Relaxed crystal structures

SrW2O7 (P4/mmm), relaxed in r2SCAN:
{"group": "P4/mmm", "cell": {"a": 3.781, "c": 10.073}, "sites": [["Sr", "1a", 0, 0, 0], ["W", "2h", 0.5, 0.5, 0.3096], ["O", "1d", 0.5, 0.5, 0.5], ["O", "2h", 0.5, 0.5, 0.1233], ["O", "4i", 0, 0.5, 0.3098]]}

SrW2O7 (Cmc21), relaxed in r2SCAN:
{"group": "Cmc2_1", "cell": {"a": 3.826, "b": 25.37, "c": 5.622}, "sites": [["Sr", "4a", 0, 0.2977, 0.23], ["W", "4a", 0.5, 0.345, 0.7658], ["W", "4a", 0.5, 0.4474, 0.2771], ["O", "4a", 0.5, 0.286, 0.97], ["O", "4a", 0.5, 0.3026, 0.5131], ["O", "4a", 0.5, 0.3861, 0.1102], ["O", "4a", 0.5, 0.4062, 0.5867], ["O", "4a", 0.5, 0.5081, 0.5293], ["O", "4a", 0, 0.3491, 0.8064], ["O", "4a", 0, 0.4488, 0.308]]}

SrW2O7 (P1), relaxed in r2SCAN:
{"group": "P1", "cell": {"a": 5.272, "b": 5.386, "c": 10.059, "alpha": 88.55, "beta": 89.5, "gamma": 88.76}, "sites": [["Sr", "1a", 0.5, 0.5, 0], ["Sr", "1a", 0.4819, 0.0058, 0.3078], ["W", "1a", -0.0017, -0.0114, 0.031], ["W", "1a", -0.02, 0.5178, 0.2966], ["W", "1a", 0.2578, 0.2734, 0.6291], ["W", "1a", 0.7443, 0.7701, 0.6314], ["O", "1a", 0.2375, 0.1631, 0.1137], ["O", "1a", 0.7793, 0.8133, 0.1394], ["O", "1a", 0.1445, 0.7716, 0.9276], ["O", "1a", 0.8228, 0.1968, 0.9309], ["O", "1a", 0.2439, 0.658, 0.2129], ["O", "1a", 0.753, 0.3355, 0.2141], ["O", "1a", 0.133, 0.297, 0.4074], ["O", "1a", 0.8318, 0.7291, 0.4108], ["O", "1a", -0.0118, 1.0022, 0.6305], ["O", "1a", 0.4844, 0.0095, 0.5639], ["O", "1a", 0.4767, 0.5146, 0.5765], ["O", "1a", 0.9735, 0.4955, 0.6372], ["O", "1a", 0.3267, 0.2555, 0.7947], ["O", "1a", 0.6497, 0.7557, 0.7946]]}

SrW2O7 (P1), relaxed in r2SCAN:
{"group": "P1", "cell": {"a": 5.31, "b": 5.356, "c": 40.346, "alpha": 90.18, "beta": 90.08, "gamma": 89.77}, "sites": [["Sr", "1a", 0.5, 0.5, 0], ["Sr", "1a", 0.5008, 0.0018, 0.0762], ["Sr", "1a", 0.0016, 0.0034, 0.1504], ["Sr", "1a", 0.0024, 0.5051, 0.2256], ["Sr", "1a", 0.5032, 0.5068, 0.3008], ["Sr", "1a", 0.504, 0.0085, 0.3759], ["Sr", "1a", 0.0048, 0.0102, 0.4507], ["Sr", "1a", 0.0056, 0.512, 0.5267], ["W", "1a", 0.0001, 0.0002, 0.0053], ["W", "1a", 0.0009, 0.5018, 0.076], ["W", "1a", 0.5016, 0.5035, 0.1522], ["W", "1a", 0.5025, 0.0051, 0.2273], ["W", "1a", 0.0032, 0.0068, 0.3023], ["W", "1a", 0.004, 0.5086, 0.3775], ["W", "1a", 0.5048, 0.5103, 0.4534], ["W", "1a", 0.5056, 0.012, 0.5247], ["O", "1a", 0.2346, 0.1659, 0.0294], ["O", "1a", 0.7661, 0.8356, 0.0294], ["O", "1a", 0.1598, 0.7828, 0.9803], ["O", "1a", 0.8396, 0.2162, 0.9803], ["O", "1a", 0.2409, 0.6526, 0.0528], ["O", "1a", 0.7604, 0.3499, 0.0528], ["O", "1a", 0.1461, 0.273, 0.1021], ["O", "1a", 0.8561, 0.7318, 0.1021], ["O", "1a", 0.6429, 0.2615, 0.1284], ["O", "1a", 0.3599, 0.7444, 0.1284], ["O", "1a", 0.7383, 0.6468, 0.1775], ["O", "1a", 0.2655, 0.3612, 0.1775], ["O", "1a", 0.7431, 0.1453, 0.2034], ["O", "1a", 0.2613, 0.8639, 0.2034], ["O", "1a", 0.6472, 0.7705, 0.2526], ["O", "1a", 0.3582, 0.241, 0.2527], ["O", "1a", 0.1454, 0.7663, 0.2784], ["O", "1a", 0.8606, 0.2463, 0.2784], ["O", "1a", 0.2396, 0.1504, 0.3277], ["O", "1a", 0.7674, 0.8644, 0.3277], ["O", "1a", 0.2449, 0.6488, 0.3536], ["O", "1a", 0.7627, 0.3672, 0.3536], ["O", "1a", 0.1486, 0.2729, 0.4027], ["O", "1a", 0.86, 0.7454, 0.4027], ["O", "1a", 0.6491, 0.2749, 0.429], ["O", "1a", 0.3601, 0.7446, 0.429], ["O", "1a", 0.7379, 0.6639, 0.4785], ["O", "1a", 0.2723, 0.3579, 0.4785], ["O", "1a", 0.7473, 0.1673, 0.5023], ["O", "1a", 0.2633, 0.8556, 0.5023], ["O", "1a", 0.66, 0.7921, 0.5509], ["O", "1a", 0.3518, 0.2331, 0.5509], ["W", "1a", 0.2519, 0.2641, 0.6076], ["W", "1a", 0.7611, 0.7638, 0.6076], ["O", "1a", 0.0065, 1.0135, 0.5958], ["O", "1a", 0.5066, 0.0142, 0.6081], ["O", "1a", 0.5063, 0.5141, 0.6045], ["O", "1a", 1.0062, 0.5134, 0.5912], ["O", "1a", 0.1979, 0.2787, 0.6494], ["O", "1a", 0.816, 0.75, 0.6494], ["W", "1a", 0.261, 0.2457, 0.7067], ["W", "1a", 0.7496, 0.7463, 0.7067], ["O", "1a", 1.0031, 0.0198, 0.7029], ["O", "1a", 0.5103, 1.0178, 0.6948], ["O", "1a", 0.5053, 0.517, 0.6957], ["O", "1a", 0.0125, 0.5207, 0.704], ["O", "1a", 0.3016, 0.2536, 0.7488], ["O", "1a", 0.7114, 0.7597, 0.7489], ["W", "1a", 0.2473, 0.2388, 0.8063], ["W", "1a", 0.7593, 0.7404, 0.8064], ["O", "1a", 0.0043, 1.0107, 0.7949], ["O", "1a", 0.5114, 0.0129, 0.8025], ["O", "1a", 0.505, 0.511, 0.8032], ["O", "1a", 1.0122, 0.5122, 0.7954], ["O", "1a", 0.2101, 0.2441, 0.8485], ["O", "1a", 0.8009, 0.7563, 0.8484], ["W", "1a", 0.2509, 0.2463, 0.9065], ["W", "1a", 0.7351, 0.7417, 0.9061], ["O", "1a", 1.0073, 0.001, 0.905], ["O", "1a", 0.5109, 1.0063, 0.8952], ["O", "1a", 0.5068, 0.5007, 0.893], ["O", "1a", 0.01, 0.5065, 0.902], ["O", "1a", 0.3141, 0.2688, 0.9479], ["O", "1a", 0.6849, 0.7287, 0.9477]]}

SrW2O7 (P-1), no spin, relaxed in r2SCAN:
{"group": "P-1", "cell": {"a": 5.462, "b": 5.325, "c": 38.799, "alpha": 91.27, "beta": 90.45, "gamma": 88.43}, "sites": [["Sr", "2i", 0.502, 0.7562, 0.0387], ["Sr", "2i", 0.0061, 0.7691, 0.1158], ["Sr", "2i", 0.0136, 0.2816, 0.1942], ["Sr", "2i", 0.5028, 0.2847, 0.2703], ["W", "2i", 0.002, 0.2561, 0.0379], ["W", "2i", 0.5066, 0.2688, 0.1168], ["W", "2i", 0.5116, 0.777, 0.1917], ["W", "2i", -0.0192, 0.7939, 0.276], ["O", "2i", 0.235, 0.395, 0.013], ["O", "2i", 0.7664, 0.1092, 0.013], ["O", "2i", 0.145, 0.0225, 0.064], ["O", "2i", 0.8618, 0.4982, 0.064], ["O", "2i", 0.6462, 0.0262, 0.0907], ["O", "2i", 0.3633, 0.5026, 0.0907], ["O", "2i", 0.7411, 0.4159, 0.1417], ["O", "2i", 0.2754, 0.1306, 0.142], ["O", "2i", 0.7484, 0.917, 0.1676], ["O", "2i", 0.2673, 0.6382, 0.1676], ["O", "2i", 0.6414, 0.5329, 0.217], ["O", "2i", 0.3831, 1.0176, 0.2191], ["O", "2i", 0.2219, 0.8345, 0.3101], ["O", "2i", 0.7084, 0.6631, 0.2885], ["O", "2i", 0.1317, 0.5511, 0.251], ["O", "2i", 0.9053, 0.0351, 0.2462], ["O", "2i", 0.8194, 0.1355, 0.3111], ["W", "2i", 0.8235, 0.2398, 0.3553], ["W", "2i", 0.3178, 0.7342, 0.3586], ["O", "2i", 0.0566, 1.0206, 0.3683], ["O", "2i", 0.5535, -0.0465, 0.3607], ["O", "2i", 0.4934, 0.4538, 0.3457], ["O", "2i", 0.9999, 0.5165, 0.3525], ["O", "2i", 0.2944, 0.6754, 0.4044], ["O", "2i", 0.7279, 0.3022, 0.4045], ["W", "2i", 0.8053, 0.2503, 0.4496], ["W", "2i", 0.3039, 0.7572, 0.455], ["O", "2i", 0.9963, -0.0267, 0.4435], ["O", "2i", 0.4944, 1.0161, 0.4494], ["O", "2i", 0.5344, 0.517, 0.4608], ["O", "2i", 0.036, 0.4744, 0.4551], ["O", "2i", 0.2258, 0.8092, 0.5003]]}

SrW2O7 (P-1), relaxed in r2SCAN:
{"group": "P-1", "cell": {"a": 6.073, "b": 8.743, "c": 7.532, "alpha": 67.19, "beta": 70.24, "gamma": 106.25}, "sites": [["Sr", "2i", 0.6433, 0.4482, 0.2466], ["W", "2i", 0.1592, 0.9369, 0.8373], ["W", "2i", 0.6067, 0.2404, 0.8578], ["O", "2i", 0.187, 0.1046, 0.992], ["O", "2i", 0.4987, 1.0067, 0.8261], ["O", "2i", 0.0695, 0.724, 0.186], ["O", "2i", 1.0942, 0.7336, 0.8228], ["O", "2i", 0.2718, 0.1182, 0.5711], ["O", "2i", 0.5326, 0.3537, 1.0013], ["O", "2i", 0.6477, 0.3963, 0.6007]]}

SrW2O7 (P21/c), relaxed in r2SCAN:
{"group": "P2_1/n", "cell": {"a": 5.566, "b": 19.92, "c": 5.295, "beta": 95.87}, "sites": [["Sr", "4e", 0.2353, 0.0713, 0.997], ["W", "4e", 0.6991, 0.087, 0.497], ["W", "4e", 0.5129, 0.2454, 0.0803], ["O", "4e", 0.9125, 0.1584, 0.5174], ["O", "4e", 0.4149, 0.0975, 0.6073], ["O", "4e", 0.8542, 0.0332, 0.7284], ["O", "4e", 0.6686, 0.0376, 0.2151], ["O", "4e", 0.5224, 0.1608, 0.1915], ["O", "4e", 0.7188, 0.2768, 0.3573], ["O", "4e", 0.2202, 0.2572, 0.3532]]}

SrW2O7 (P-1), relaxed in r2SCAN:
{"group": "P-1", "cell": {"a": 5.413, "b": 5.396, "c": 39.778, "alpha": 86.61, "beta": 90.89, "gamma": 90.21}, "sites": [["Sr", "2i", 0.5044, 0.7336, 0.0378], ["Sr", "2i", 0.0127, 0.7007, 0.1127], ["Sr", "2i", 0.016, 0.1713, 0.1913], ["Sr", "2i", 0.5132, 0.1257, 0.2619], ["W", "2i", 0.0042, 0.2336, 0.0376], ["W", "2i", 0.5125, 0.2003, 0.1137], ["W", "2i", 0.5205, 0.6747, 0.185], ["W", "2i", 1.0245, 0.1091, 0.3119], ["W", "2i", 0.5213, 0.5981, 0.3116], ["W", "2i", 0.0451, 0.0381, 0.4051], ["W", "2i", 0.5461, 0.5479, 0.4066], ["W", "1b", 0, 0, 0.5], ["W", "1h", 0.5, 0.5, 0.5], ["O", "2i", 0.2373, 0.3871, 0.0127], ["O", "2i", 0.7655, 0.1019, 0.0127], ["O", "2i", 0.1487, 0.987, 0.0624], ["O", "2i", 0.8658, 0.4587, 0.0624], ["O", "2i", 0.6527, 0.9786, 0.0885], ["O", "2i", 0.368, 0.4456, 0.0886], ["O", "2i", 0.7455, 0.3387, 0.1389], ["O", "2i", 0.2811, 0.0433, 0.1385], ["O", "2i", 0.7645, 0.8304, 0.162], ["O", "2i", 0.2665, 0.5323, 0.1637], ["O", "2i", 0.6606, 0.4334, 0.2105], ["O", "2i", 0.3979, 0.9096, 0.2093], ["O", "2i", 0.0054, 0.1428, 0.2644], ["O", "2i", 0.4266, 0.5839, 0.2682], ["O", "2i", 0.2021, 0.3798, 0.3187], ["O", "2i", 0.2834, 0.8967, 0.312], ["O", "2i", 0.7028, 0.3114, 0.3121], ["O", "2i", 0.7655, 0.8243, 0.3052], ["O", "2i", 0.9576, 0.0343, 0.3586], ["O", "2i", 0.5076, 0.6014, 0.3594], ["O", "2i", 0.2821, 0.2636, 0.4002], ["O", "2i", 0.225, 0.7634, 0.4066], ["O", "2i", 0.7828, 0.3233, 0.4051], ["O", "2i", 0.7272, 0.8178, 0.4118], ["O", "2i", 0.0229, 0.053, 0.4526], ["O", "2i", 0.4719, 0.4869, 0.4526], ["O", "2i", 0.2524, 0.2463, 0.5052], ["O", "2i", 0.2484, 0.7485, 0.4993]]}

SrW2O7 (P21/c), relaxed in r2SCAN:
{"group": "P2_1/c", "cell": {"a": 7.668, "b": 12.025, "c": 7.692, "beta": 90.13}, "sites": [["Sr", "4e", 0.9763, 0.4773, 0.2517], ["W", "4e", 0.8111, 0.2542, 0.0194], ["W", "4e", 0.5504, 0.4315, 0.751], ["O", "4e", 0.9518, 0.3668, -0.0354], ["O", "4e", 0.9498, 0.1351, 1.0323], ["O", "4e", 0.6011, 0.3467, 0.9388], ["O", "4e", 0.5969, 0.1482, 0.0587], ["O", "4e", 0.7989, 0.2891, 0.2489], ["O", "4e", 0.6965, 0.5435, 0.7533], ["O", "4e", 0.3318, 0.4737, 0.7549]]}

SrW2O7 (P1), relaxed in r2SCAN:
{"group": "P1", "cell": {"a": 5.415, "b": 5.407, "c": 39.848, "alpha": 88.98, "beta": 86.94, "gamma": 88.96}, "sites": [["Sr", "1a", 0.4854, 0.7462, 0.0376], ["Sr", "1a", 0.9561, 0.7365, 0.1128], ["Sr", "1a", 0.924, 0.2276, 0.1882], ["Sr", "1a", 0.4016, 0.2223, 0.263], ["Sr", "1a", 0.5147, 0.2556, 0.9623], ["Sr", "1a", 0.044, 0.2653, 0.8872], ["Sr", "1a", 0.076, 0.7742, 0.8117], ["Sr", "1a", 0.5985, 0.7796, 0.737], ["W", "1a", 0.9854, 0.2462, 0.0373], ["W", "1a", 0.4555, 0.2367, 0.113], ["W", "1a", 0.4264, 0.7287, 0.1877], ["W", "1a", 0.9078, 0.7217, 0.2651], ["W", "1a", 0.8329, 0.3007, 0.3291], ["W", "1a", 0.0484, 0.0864, 0.4089], ["W", "1a", 0.5436, 0.5859, 0.4071], ["W", "1a", 0.0001, 0.0653, 0.4997], ["W", "1a", 0.5071, 0.5636, 0.5009], ["W", "1a", 0.0147, 0.7556, 0.9626], ["W", "1a", 0.5446, 0.7651, 0.8869], ["W", "1a", 0.5737, 0.2731, 0.8122], ["W", "1a", 0.0923, 0.2801, 0.7348], ["W", "1a", 0.167, 0.701, 0.6708], ["W", "1a", 0.9506, 0.9133, 0.5911], ["W", "1a", 0.4569, 0.4144, 0.593], ["O", "1a", 0.2303, 0.3899, 0.0128], ["O", "1a", 0.7597, 0.1087, 0.0128], ["O", "1a", 0.1179, 0.0069, 0.0624], ["O", "1a", 0.8334, 0.4791, 0.0624], ["O", "1a", 0.6076, 0.0035, 0.088], ["O", "1a", 0.3237, 0.4764, 0.088], ["O", "1a", 0.681, 0.3734, 0.1377], ["O", "1a", 0.2102, 0.0935, 0.1376], ["O", "1a", 0.6738, 0.8691, 0.1632], ["O", "1a", 0.2009, 0.5899, 0.1632], ["O", "1a", 0.5544, 0.4894, 0.2133], ["O", "1a", 0.2752, 0.9667, 0.2118], ["O", "1a", 0.0422, 0.4867, 0.2389], ["O", "1a", 0.7578, 0.9443, 0.2393], ["O", "1a", 0.1535, 0.8621, 0.2832], ["O", "1a", 0.6937, 0.5513, 0.2951], ["O", "1a", 0.1246, 0.3714, 0.3111], ["O", "1a", 0.6884, 0.0669, 0.3082], ["O", "1a", 0.9642, 0.1001, 0.3635], ["O", "1a", 0.6529, 0.4869, 0.3629], ["O", "1a", 0.3156, 0.2728, 0.4052], ["O", "1a", 0.2829, 0.7769, 0.3975], ["O", "1a", 0.8187, 0.315, 0.4189], ["O", "1a", 0.7699, 0.8136, 0.4107], ["O", "1a", 0.0785, 0.9834, 0.4544], ["O", "1a", 0.4653, 0.5562, 0.4538], ["O", "1a", 0.2246, 0.296, 0.5025], ["O", "1a", 0.274, 0.7935, 0.5087], ["O", "1a", 0.7698, 0.6119, 0.9872], ["O", "1a", 0.2404, 0.893, 0.9872], ["O", "1a", 0.8822, 0.9949, 0.9376], ["O", "1a", 0.1667, 0.5226, 0.9375], ["O", "1a", 0.3925, 0.9983, 0.9119], ["O", "1a", 0.6764, 0.5254, 0.9119], ["O", "1a", 0.3191, 0.6284, 0.8622], ["O", "1a", 0.7899, 0.9083, 0.8624], ["O", "1a", 0.3263, 0.1327, 0.8367], ["O", "1a", 0.7992, 0.4119, 0.8367], ["O", "1a", 0.4456, 0.5124, 0.7867], ["O", "1a", 0.7249, 0.0352, 0.7881], ["O", "1a", 0.9579, 0.5153, 0.761], ["O", "1a", 0.2423, 0.0573, 0.7606], ["O", "1a", 0.8465, 0.14, 0.7167], ["O", "1a", 0.3059, 0.4501, 0.7048], ["O", "1a", 0.8751, 0.6315, 0.6887], ["O", "1a", 0.3122, 0.9341, 0.6918], ["O", "1a", 0.0376, 0.9031, 0.6364], ["O", "1a", 0.3446, 0.5126, 0.6369], ["O", "1a", 0.6782, 0.7354, 0.5953], ["O", "1a", 0.7219, 0.2307, 0.6026], ["O", "1a", 0.1726, 0.6789, 0.5811], ["O", "1a", 0.2384, 0.1808, 0.5889], ["O", "1a", 0.9213, 0.0259, 0.5462], ["O", "1a", 0.5357, 0.4595, 0.5465], ["O", "1a", 0.7731, 0.7491, 0.4982], ["O", "1a", 0.7352, 0.2521, 0.4917]]}

SrW2O7 (P-1), relaxed in r2SCAN:
{"group": "P-1", "cell": {"a": 5.462, "b": 5.325, "c": 38.796, "alpha": 91.28, "beta": 90.45, "gamma": 88.42}, "sites": [["Sr", "2i", 0.5019, 0.7562, 0.0387], ["Sr", "2i", 0.0059, 0.7692, 0.1159], ["Sr", "2i", 0.0133, 0.2817, 0.1943], ["Sr", "2i", 0.5025, 0.2848, 0.2703], ["W", "2i", 0.0019, 0.2561, 0.0379], ["W", "2i", 0.5064, 0.2688, 0.1168], ["W", "2i", 0.5112, 0.777, 0.1917], ["W", "2i", -0.0195, 0.7939, 0.276], ["O", "2i", 0.2349, 0.395, 0.013], ["O", "2i", 0.7664, 0.1092, 0.013], ["O", "2i", 0.1449, 0.0226, 0.064], ["O", "2i", 0.8617, 0.4982, 0.064], ["O", "2i", 0.646, 0.0262, 0.0907], ["O", "2i", 0.3631, 0.5026, 0.0907], ["O", "2i", 0.7409, 0.4159, 0.1418], ["O", "2i", 0.2751, 0.1306, 0.142], ["O", "2i", 0.7481, 0.917, 0.1676], ["O", "2i", 0.267, 0.6382, 0.1676], ["O", "2i", 0.6411, 0.5329, 0.217], ["O", "2i", 0.3827, 1.0176, 0.2191], ["O", "2i", 0.2218, 0.8344, 0.31], ["O", "2i", 0.7082, 0.6631, 0.2885], ["O", "2i", 0.1314, 0.5511, 0.251], ["O", "2i", 0.9048, 0.0349, 0.2462], ["O", "2i", 0.8195, 0.1355, 0.3111], ["W", "2i", 0.8235, 0.2398, 0.3553], ["W", "2i", 0.3178, 0.7342, 0.3586], ["O", "2i", 0.0567, 1.0207, 0.3683], ["O", "2i", 0.5535, -0.0467, 0.3607], ["O", "2i", 0.4933, 0.4537, 0.3456], ["O", "2i", 0.9997, 0.5165, 0.3525], ["O", "2i", 0.2944, 0.6755, 0.4044], ["O", "2i", 0.7277, 0.302, 0.4045], ["W", "2i", 0.8053, 0.2503, 0.4496], ["W", "2i", 0.3039, 0.7573, 0.455], ["O", "2i", 0.9962, -0.0268, 0.4435], ["O", "2i", 0.4943, 1.0161, 0.4494], ["O", "2i", 0.5345, 0.5171, 0.4608], ["O", "2i", 0.036, 0.4743, 0.4551], ["O", "2i", 0.2258, 0.809, 0.5003]]}

SrW2O7 (P-1), no spin, relaxed in r2SCAN:
{"group": "P-1", "cell": {"a": 5.517, "b": 5.281, "c": 19.238, "alpha": 92.87, "beta": 90.42, "gamma": 86.89}, "sites": [["Sr", "2i", 0.0057, 0.7654, 0.0796], ["Sr", "2i", 0.4979, 0.7852, 0.2334], ["W", "2i", 0.5009, 0.2608, 0.0742], ["W", "2i", 0.9705, 0.2944, 0.244], ["W", "2i", 0.8223, 0.7526, 0.4035], ["W", "2i", 0.3194, 0.2454, 0.4077], ["O", "2i", 0.7336, 0.3939, 0.0252], ["O", "2i", 0.2604, 0.1176, 0.0262], ["O", "2i", 0.6331, 0.0191, 0.1253], ["O", "2i", 0.3708, 0.5081, 0.1306], ["O", "2i", 0.2185, 0.3302, 0.3119], ["O", "2i", 0.7041, 0.1641, 0.2687], ["O", "2i", 0.1243, 0.0427, 0.1936], ["O", "2i", 0.889, 0.5258, 0.1825], ["O", "2i", 0.8232, 0.6318, 0.3143], ["O", "2i", 0.0577, 0.5311, 0.4301], ["O", "2i", 0.5553, 0.4535, 0.4134], ["O", "2i", 0.4898, 0.9517, 0.3803], ["O", "2i", 0.9933, 0.0246, 0.3975], ["O", "2i", 0.293, 0.1788, 0.4997]]}

SrW2O7 (P-1), relaxed in r2SCAN:
{"group": "P-1", "cell": {"a": 5.13, "b": 7.158, "c": 9.296, "alpha": 103.5, "beta": 97.95, "gamma": 108.87}, "sites": [["Sr", "2i", 0.0488, 0.1412, 0.2421], ["W", "2i", 0.2444, 0.705, 0.1185], ["W", "2i", 0.2725, 0.411, 0.7003], ["O", "2i", 0.1092, 0.777, 0.2934], ["O", "2i", 0.1807, 0.506, 0.9295], ["O", "2i", 0.1943, 0.8978, 0.0425], ["O", "2i", 0.2232, 0.633, 0.6754], ["O", "2i", 0.2568, 0.268, 0.518], ["O", "2i", 0.3432, 0.4749, 0.2109], ["O", "2i", 0.3754, 0.1822, 0.8078]]}
